Relaxed structures from a DFT study of Al on Ga's site next to F on O's site in InGaZnO4 (P2/m); Ga and Zn ordered in rows, on the O site with 1 Ga at 1.94 Å and 3 In at 2.21 to 2.23 Å

They can include metastable forms, forms that only their symmetry keeps from distorting, and reference structures, such as a clean host or a free molecule. Many lattices were held, and may come from another functional. Learned potentials proposed many of the starting structures, and made any amorphous part.

A supercell with the defect (1 Al, 1 F, 23 Ga, 24 In, 95 O and 24 Zn atoms, charge +1), relaxed in r2SCAN:
168
Lattice="-6.6269 -7.6318 8.5523 -6.6422 7.5823 -8.6074 -3.3892 -9.5682 -8.6349" pbc="T T T"
O -9.966 -1.855 -14.903
Ga -8.372 -2.89 -14.735
F -10.007 -0.068 -12.924
O -13.343 -5.809 -12.837
O -6.71 -5.775 -12.808
O -8.386 -2.909 -12.784
O -10.004 -5.787 -12.7
O -11.626 -2.915 -12.687
O -8.302 2.796 -12.658
In -11.685 -4.861 -11.7
In -8.354 -4.848 -11.683
In -6.693 -1.959 -11.675
In -10.012 -2.057 -11.582
In -8.257 0.942 -11.571
O -11.711 -6.771 -10.683
O -6.722 -3.875 -10.664
O -8.406 -0.998 -10.692
O -8.354 -6.746 -10.554
O -10.014 -3.94 -10.53
Zn -11.681 -6.747 -8.701
Zn -5.058 -6.718 -8.731
Zn -6.683 -3.875 -8.676
Zn -8.339 -1.013 -8.671
Ga -13.366 -9.604 -8.629
Ga -6.715 -9.587 -8.621
Ga -8.363 -6.742 -8.612
Ga -10.016 -3.902 -8.583
Ga -11.66 -1.027 -8.608
Ga -5.033 -1.006 -8.589
Ga -6.663 1.864 -8.557
O -10.046 -2.007 -8.462
O -13.405 -7.716 -8.425
O -6.738 -7.703 -8.404
O -8.39 -4.861 -8.399
O -6.707 3.751 -8.372
O -9.973 -7.656 -8.309
O -11.633 -4.816 -8.302
O -4.985 -4.811 -8.28
O -6.641 -1.938 -8.305
O -8.276 0.926 -8.331
O -13.384 -9.611 -6.474
O -6.727 -9.594 -6.454
O -8.372 -6.755 -6.453
O -10.034 -3.887 -6.472
O -11.675 -1.04 -6.49
O -9.958 -9.557 -6.373
Al -3.358 -7.646 -6.354
O -15.093 -6.808 -6.435
O -11.618 -6.708 -6.352
O -13.269 -3.852 -6.365
O -3.398 -3.881 -6.43
O -8.269 -0.971 -6.359
O -5.05 -1.022 -6.445
O -6.701 1.842 -6.445
O -9.911 1.884 -6.359
O -8.345 4.715 -6.433
O -4.892 -6.719 -6.299
O -6.603 -3.836 -6.331
O -4.939 4.791 -6.298
Ga -8.338 -10.519 -6.17
Ga -9.991 -7.671 -6.168
Ga -11.646 -4.818 -6.166
Zn -11.673 -10.532 -6.103
Zn -5.013 -10.494 -6.07
Zn -13.345 -7.671 -6.091
Zn -6.653 -7.656 -6.071
Zn -8.325 -4.816 -6.075
Ga -4.993 -4.823 -6.13
Zn -9.975 -1.956 -6.059
Ga -6.651 -1.948 -6.137
Zn -3.345 -1.941 -6.058
Ga -8.301 0.912 -6.131
Zn -4.991 0.915 -6.051
Zn -6.641 3.786 -6.046
O -8.347 -10.525 -4.227
O -9.994 -7.678 -4.224
O -11.638 -4.811 -4.224
O -5.012 -4.827 -4.181
O -13.284 -1.957 -4.233
O -6.662 -1.937 -4.197
O -8.304 0.908 -4.196
O -9.996 -13.375 -4.142
O -11.645 -10.52 -4.122
O -13.305 -7.657 -4.102
O -6.632 -7.635 -4.082
O -8.307 -4.789 -4.095
O -9.947 -1.935 -4.089
O -3.32 -1.922 -4.074
O -11.592 0.912 -4.111
O -4.972 0.931 -4.07
In -11.672 -12.443 -3.131
In -8.355 -12.432 -3.119
In -10.002 -9.582 -3.093
In -6.686 -9.571 -3.101
In -11.63 -6.72 -3.107
In -8.344 -6.71 -3.094
In -13.281 -3.85 -3.107
In -9.977 -3.851 -3.076
In -6.673 -3.831 -3.078
In -3.342 -3.837 -3.072
In -11.622 -0.997 -3.092
In -8.31 -0.987 -3.057
In -4.991 -0.983 -3.058
In -1.678 -0.969 -3.063
In -9.956 1.856 -3.081
In -6.638 1.867 -3.051
In -3.324 1.879 -3.066
In -5.083 -6.664 -2.981
O -11.69 -14.37 -2.136
O -6.709 -11.489 -2.09
O -8.35 -8.629 -2.086
O -10.002 -5.77 -2.077
O -3.367 -5.8 -2.086
O -11.649 -2.904 -2.076
O -5.014 -2.912 -2.058
O -8.37 -14.346 -2
O -10.005 -11.495 -1.979
O -11.661 -8.627 -1.981
O -4.987 -8.589 -1.978
O -13.251 -5.743 -1.954
O -6.662 -0.049 -2.044
O -6.71 -5.725 -1.925
O -8.316 -2.889 -1.94
O -1.677 -2.874 -1.93
O -9.971 -0.035 -1.939
O -3.319 -0.019 -1.928
Ga -8.357 -14.337 -0.086
Zn -6.687 -11.474 -0.104
Zn -8.336 -8.617 -0.101
Zn -9.986 -5.751 -0.097
Zn -3.341 -5.738 -0.066
Zn -11.632 -2.887 -0.096
Zn -4.992 -2.876 -0.075
Zn -6.642 -0.028 -0.061
Ga -10.012 -11.499 -0.036
Ga -6.685 -5.743 0.02
Ga -8.326 -2.888 0.004
Ga -1.681 -2.87 0.016
O -8.394 -12.475 0.173
O -10.044 -9.615 0.158
O -11.682 -6.754 0.176
O -5.058 -6.72 0.152
O -6.704 -3.855 0.207
O -8.362 -1.001 0.2
O -1.705 -0.983 0.224
O -9.967 -15.267 0.286
O -6.622 -9.537 0.266
O -8.288 -6.682 0.301
O -9.935 -3.815 0.296
O -3.284 -3.805 0.302
O -11.595 -0.949 0.309
O -4.928 -0.942 0.316
O -6.683 -5.768 2.134
O -8.342 -2.9 2.143
O -8.261 -8.583 2.228
O -9.917 -5.712 2.242
O -4.914 -2.838 2.261
Ga -6.647 -9.548 2.435
Ga -8.303 -6.693 2.425
Ga -9.95 -3.825 2.437
Zn -8.328 -12.446 2.511
Zn -4.978 -6.686 2.521
Zn -6.63 -3.819 2.511
Ga -3.303 -3.807 2.464
O -8.302 -6.699 4.363
In -6.637 -5.731 5.468
O -6.663 -7.637 6.501
Zn -6.641 -7.645 8.457
